Relaxed point defects in Tm5PdGe2 (Cmcm)

Each is one defect in a periodic cell, named by the atoms that it adds and removes. Nearby atoms may have rearranged, and its site needn't be the most stable one. Unless it was free, the lattice is the bulk crystal's, which may come from another functional.

One interstitial N atom (Ge12NPd6Tm30), relaxed in r2SCAN with the lattice free:
49
Lattice="0 8.108 -6.3118 7.363 4.0709 -12.6008 -7.363 4.0709 -12.6008" pbc="T T T"
Pd 0 11.447 -26.769
Tm 0 14.187 -26.741
Tm 0 10.258 -23.62
Pd 0 12.961 -23.586
Tm -2.604 12.166 -22.063
Tm 2.605 12.166 -22.063
Pd 0 11.441 -20.669
Tm -1.729 9.2 -20.44
Tm 1.73 9.2 -20.44
Ge -4.469 10.642 -20.418
Ge 4.469 10.642 -20.418
Tm -4.814 8.096 -18.91
Tm 4.815 8.096 -18.91
Tm -5.608 11.148 -17.366
Tm 5.608 11.148 -17.366
Ge -4.491 5.673 -17.308
Ge 4.492 5.673 -17.308
Ge -2.903 9.74 -17.339
Ge 2.904 9.74 -17.339
Tm -1.672 7.169 -17.201
Tm 1.672 7.169 -17.201
Tm 0 10.119 -17.125
Tm -4.841 8.149 -15.754
N 0 8.149 -15.754
Tm 4.841 8.149 -15.754
Tm 0 6.18 -14.384
Tm -1.672 9.129 -14.308
Tm 1.672 9.129 -14.308
Ge -2.903 6.559 -14.17
Ge 2.904 6.559 -14.17
Ge -4.491 10.625 -14.2
Ge 4.492 10.625 -14.2
Tm -5.608 5.15 -14.142
Tm 5.608 5.15 -14.142
Tm -2.394 4.095 -12.598
Tm 2.395 4.095 -12.598
Tm -4.814 8.202 -12.599
Tm 4.815 8.202 -12.599
Ge -4.469 5.657 -11.091
Ge 4.469 5.657 -11.091
Tm -1.729 7.099 -11.069
Tm 1.73 7.099 -11.069
Pd 0 4.857 -10.84
Tm -2.604 4.133 -9.446
Tm 2.605 4.133 -9.446
Pd 0 3.337 -7.923
Tm 0 6.04 -7.889
Tm 0 2.112 -4.768
Pd 0 4.851 -4.74
